Relaxed point defects in YV6S8 (P2/m)

Each is one defect in a periodic cell, named by the atoms that it adds and removes. Nearby atoms may have rearranged, and its site needn't be the most stable one. Unless it was free, the lattice is the bulk crystal's, which may come from another functional.

One interstitial He atom (HeS32V24Y4), relaxed in r2SCAN with the lattice free:
61
Lattice="-6.176 -7.1859 -0.0025 -6.176 7.186 -0.0025 -10.3602 -17.9649 -11.97" pbc="T T T"
V -16.507 -21.603 -11.963
V -19.591 -19.721 -11.967
V -13.421 -19.727 -11.959
V -16.507 -18.005 -11.964
V -19.595 -16.131 -11.965
V -13.419 -16.131 -11.962
V -16.504 -14.41 -11.964
V -16.51 -10.822 -11.962
S -14.47 -21.556 -10.542
S -17.52 -19.764 -10.546
S -14.469 -17.96 -10.545
S -17.518 -16.169 -10.548
S -11.346 -16.176 -10.542
S -14.46 -14.367 -10.549
S -17.52 -12.582 -10.544
S -14.467 -10.776 -10.546
V -13.441 -19.811 -9.053
V -13.433 -16.222 -9.055
V -13.433 -12.623 -9.056
V -13.435 -9.031 -9.056
V -16.466 -14.319 -9.032
V -10.313 -14.319 -9.023
V -16.493 -10.74 -9.032
V -10.316 -10.715 -9.029
S -12.397 -18.007 -7.694
S -12.398 -14.409 -7.697
S -15.457 -12.525 -7.715
S -9.306 -12.503 -7.728
S -12.396 -10.811 -7.696
S -15.48 -8.953 -7.732
S -9.282 -8.932 -7.713
S -12.36 -7.222 -7.717
Y -11.34 -12.606 -5.979
Y -11.316 -9.016 -5.978
He -14.419 -7.139 -5.984
Y -11.313 -5.42 -5.978
Y -11.337 -1.83 -5.979
S -10.257 -10.82 -4.262
S -10.256 -7.223 -4.26
S -10.256 -3.624 -4.261
S -13.347 -8.952 -4.226
S -7.196 -8.932 -4.242
S -13.347 -5.319 -4.228
S -7.196 -5.338 -4.241
S -10.293 -0.036 -4.239
V -9.221 -9.037 -2.902
V -12.338 -7.133 -2.933
V -6.187 -7.133 -2.924
V -9.219 -5.438 -2.901
V -6.16 -3.555 -2.922
V -12.336 -3.529 -2.928
V -9.218 -1.844 -2.902
V -9.213 1.749 -2.903
S -8.193 -7.184 -1.408
S -5.135 -5.396 -1.409
S -8.186 -3.59 -1.412
S -11.31 -1.797 -1.411
S -5.132 -1.804 -1.41
S -8.184 0.006 -1.415
S -5.131 1.794 -1.411
S -8.185 3.599 -1.411
